Relaxed structures: P63mc ZnO(10-10) on Pca21 HfO2(100)

3 cells of ZnO(10-10) on 2 of HfO2(100), with [0001] along [001]; the film is strained by +3.4% and −3.2% in the plane and −0.5% along its normal. The learned potential PET-MAD placed the film on the substrate, for up to three pairs of terminations. DFT then relaxed up to 6 Å on each side of the interface, with the rest of the substrate held and the rest of the film rigid, and the same atoms of each slab alone.

The interface (28 Hf, 104 O and 48 Zn atoms), relaxed in r2SCAN+rVV10:
180
Lattice="0 5.0371 0 -10.0294 0 0 0 0 53.76" pbc="T T F"
O -10.015 3.817 6.986
O -5 3.817 6.986
O -7.566 1.127 7.172
O -2.552 1.127 7.172
Hf -8.826 2.534 7.92
Hf -3.812 2.534 7.92
Hf -6.237 4.989 8.102
Hf -1.223 4.989 8.102
O -7.309 3.434 8.788
O -2.295 3.434 8.788
O -9.947 1.286 9.037
O -4.932 1.286 9.037
O -9.92 3.794 9.576
O -4.905 3.794 9.576
O -7.291 0.844 9.914
O -2.277 0.844 9.914
Hf -6.211 2.518 10.511
Hf -1.196 2.518 10.511
Hf -8.851 5.009 10.836
Hf -3.836 5.009 10.836
O -7.85 3.27 11.407
O -2.835 3.27 11.407
O -5.198 1.26 11.828
O -0.183 1.26 11.828
O -5.206 3.772 12.134
O -0.191 3.772 12.134
O -7.884 0.694 12.622
O -2.869 0.694 12.622
Hf -8.864 2.522 13.14
Hf -3.849 2.522 13.14
Hf -6.18 0.003 13.482
Hf -1.165 0.003 13.482
O -7.16 3.213 14
O -2.146 3.213 14
O -9.826 1.261 14.537
O -4.812 1.261 14.537
O -9.826 3.779 14.696
O -4.812 3.779 14.696
O -7.16 0.694 15.233
O -2.146 0.694 15.233
Hf -6.18 2.522 15.752
Hf -1.165 2.522 15.752
Hf -8.864 0.003 16.093
Hf -3.849 0.003 16.093
O -7.884 3.213 16.611
O -2.869 3.213 16.611
O -5.218 1.261 17.148
O -0.203 1.261 17.148
O -5.218 3.779 17.308
O -0.203 3.779 17.308
O -7.884 0.694 17.845
O -2.869 0.694 17.845
Hf -8.864 2.522 18.363
Hf -3.849 2.522 18.363
Hf -6.18 0.003 18.704
Hf -1.165 0.003 18.704
O -7.16 3.213 19.222
O -2.146 3.213 19.222
O -9.857 1.26 19.672
O -4.827 1.252 19.691
O -9.844 3.817 20.074
O -4.83 3.788 20.072
O -2.155 0.704 20.484
O -7.209 0.76 20.455
Hf -1.19 2.471 20.938
Hf -6.208 2.464 20.988
Hf -8.85 0.067 21.434
Hf -3.787 5.005 21.419
O -2.732 3.275 21.915
O -7.71 3.423 21.913
O -4.987 1.394 22.243
O -9.933 1.614 22.181
O -4.961 3.989 22.997
O -10.008 4.206 23.132
O -7.648 0.914 23.166
O -2.594 0.731 23.268
Hf -3.676 2.436 23.625
Hf -8.762 2.616 23.617
Hf -6.16 0.076 24.174
Hf -1.187 0.064 24.585
O -2.267 3.258 24.729
O -7.341 3.503 24.675
O -10.015 1.743 24.91
O -5.101 1.718 24.853
O -2.524 0.162 26.338
Zn -6.107 2.812 26.288
O -6.03 4.859 26.32
O -9.665 4.661 26.365
Zn -9.509 2.733 26.578
Zn -2.676 3.101 26.64
Zn -7.856 0.209 27.126
Zn -4.354 0.526 27.15
O -7.75 2.202 27.27
O -4.38 2.505 27.337
Zn -1.013 0.432 27.564
O -1.118 2.395 27.569
Zn -7.712 2.852 29.14
O -7.737 4.84 29.097
O -4.397 4.967 29.102
Zn -4.43 2.981 29.214
Zn -1.05 2.938 29.421
O -1.052 4.906 29.393
Zn -9.322 0.385 30.118
Zn -6.076 0.386 30.054
Zn -2.799 0.433 30.123
O -9.35 2.36 30.122
O -6.074 2.371 30.105
O -2.786 2.403 30.135
Zn -9.409 2.933 31.996
Zn -6.066 2.933 31.996
Zn -2.723 2.933 31.996
O -9.409 4.91 32.006
O -6.066 4.91 32.006
O -2.723 4.91 32.006
Zn -7.737 0.414 32.898
Zn -4.394 0.414 32.898
Zn -1.051 0.414 32.898
O -7.737 2.39 32.887
O -4.394 2.39 32.887
O -1.051 2.39 32.887
Zn -7.737 2.933 34.781
Zn -4.394 2.933 34.781
Zn -1.051 2.933 34.781
O -7.737 4.91 34.792
O -4.394 4.91 34.792
O -1.051 4.91 34.792
Zn -9.409 0.414 35.683
Zn -6.066 0.414 35.683
Zn -2.723 0.414 35.683
O -9.409 2.39 35.673
O -6.066 2.39 35.673
O -2.723 2.39 35.673
Zn -9.409 2.933 37.567
Zn -6.066 2.933 37.567
Zn -2.723 2.933 37.567
O -9.409 4.91 37.577
O -6.066 4.91 37.577
O -2.723 4.91 37.577
Zn -7.737 0.414 38.468
Zn -4.394 0.414 38.468
Zn -1.051 0.414 38.468
O -7.737 2.39 38.458
O -4.394 2.39 38.458
O -1.051 2.39 38.458
Zn -7.737 2.933 40.352
Zn -4.394 2.933 40.352
Zn -1.051 2.933 40.352
O -7.737 4.91 40.363
O -4.394 4.91 40.363
O -1.051 4.91 40.363
O -9.409 2.39 41.243
O -6.066 2.39 41.243
O -2.723 2.39 41.243
Zn -9.409 0.414 41.254
Zn -6.066 0.414 41.254
Zn -2.723 0.414 41.254
O -9.41 4.896 43.138
O -6.067 4.896 43.138
O -2.724 4.896 43.138
Zn -9.41 2.912 43.154
Zn -6.066 2.912 43.154
Zn -2.723 2.912 43.154
Zn -7.739 0.42 43.974
Zn -4.396 0.42 43.974
Zn -1.053 0.42 43.974
O -7.738 2.386 44.026
O -4.395 2.386 44.026
O -1.052 2.386 44.026
O -7.743 4.895 45.901
O -4.4 4.895 45.901
O -1.057 4.895 45.901
Zn -7.74 2.925 46.003
Zn -4.397 2.925 46.003
Zn -1.054 2.925 46.003
Zn -9.415 0.569 46.482
Zn -6.072 0.569 46.482
Zn -2.729 0.569 46.482
O -9.412 2.402 46.764
O -6.069 2.402 46.764
O -2.726 2.402 46.764

The strained slab of P63mc ZnO(10-10) alone (48 O and 48 Zn atoms), relaxed in r2SCAN+rVV10:
96
Lattice="0 5.0371 0 -10.0294 0 0 0 0 33.6" pbc="T T F"
O -9.394 4.921 6.663
O -6.051 4.921 6.663
O -2.707 4.921 6.663
Zn -9.393 3.087 6.94
Zn -6.05 3.087 6.94
Zn -2.706 3.087 6.94
Zn -7.722 0.406 7.423
Zn -4.379 0.406 7.423
Zn -1.036 0.406 7.423
O -7.721 2.376 7.521
O -4.378 2.376 7.521
O -1.034 2.376 7.521
Zn -7.721 2.934 9.449
Zn -4.378 2.934 9.449
Zn -1.035 2.934 9.449
O -7.72 4.901 9.397
O -4.378 4.9 9.397
O -1.034 4.901 9.397
Zn -9.392 0.388 10.269
Zn -6.049 0.388 10.269
Zn -2.706 0.388 10.269
O -9.392 2.373 10.284
O -6.049 2.373 10.284
O -2.706 2.373 10.284
Zn -9.392 2.924 12.169
Zn -6.049 2.924 12.169
Zn -2.705 2.924 12.169
O -9.392 4.9 12.179
O -6.049 4.9 12.179
O -2.706 4.9 12.179
Zn -7.72 0.404 13.07
Zn -4.377 0.404 13.07
Zn -1.034 0.404 13.07
O -7.72 2.38 13.06
O -4.377 2.38 13.06
O -1.034 2.38 13.06
Zn -7.72 2.924 14.954
Zn -4.377 2.924 14.954
Zn -1.034 2.924 14.954
O -7.72 4.9 14.965
O -4.377 4.9 14.965
O -1.034 4.9 14.965
O -9.392 2.38 15.845
O -6.049 2.38 15.845
O -2.705 2.38 15.845
Zn -9.392 0.404 15.856
Zn -6.049 0.404 15.856
Zn -2.706 0.404 15.856
Zn -9.392 2.924 17.739
Zn -6.049 2.924 17.739
Zn -2.705 2.924 17.739
O -9.392 4.9 17.75
O -6.049 4.9 17.75
O -2.706 4.9 17.75
Zn -7.72 0.404 18.641
Zn -4.377 0.404 18.641
Zn -1.034 0.404 18.641
O -7.72 2.38 18.631
O -4.377 2.38 18.631
O -1.034 2.38 18.631
Zn -7.72 2.924 20.525
Zn -4.377 2.924 20.525
Zn -1.034 2.924 20.525
O -7.72 4.9 20.535
O -4.377 4.9 20.535
O -1.034 4.9 20.535
Zn -9.392 0.404 21.427
Zn -6.049 0.404 21.427
Zn -2.706 0.404 21.427
O -9.392 2.38 21.416
O -6.049 2.38 21.416
O -2.705 2.38 21.416
Zn -9.393 2.902 23.327
Zn -6.049 2.902 23.327
Zn -2.706 2.902 23.327
O -9.393 4.886 23.311
O -6.05 4.886 23.311
O -2.707 4.886 23.311
Zn -7.722 0.41 24.147
Zn -4.379 0.41 24.147
Zn -1.036 0.41 24.147
O -7.721 2.376 24.199
O -4.378 2.376 24.199
O -1.035 2.376 24.199
O -7.726 4.885 26.073
O -4.383 4.885 26.073
O -1.04 4.885 26.073
Zn -7.723 2.915 26.176
Zn -4.38 2.915 26.176
Zn -1.036 2.915 26.176
Zn -9.398 0.559 26.655
Zn -6.055 0.559 26.655
Zn -2.712 0.559 26.655
O -9.395 2.392 26.937
O -6.052 2.392 26.937
O -2.709 2.392 26.937
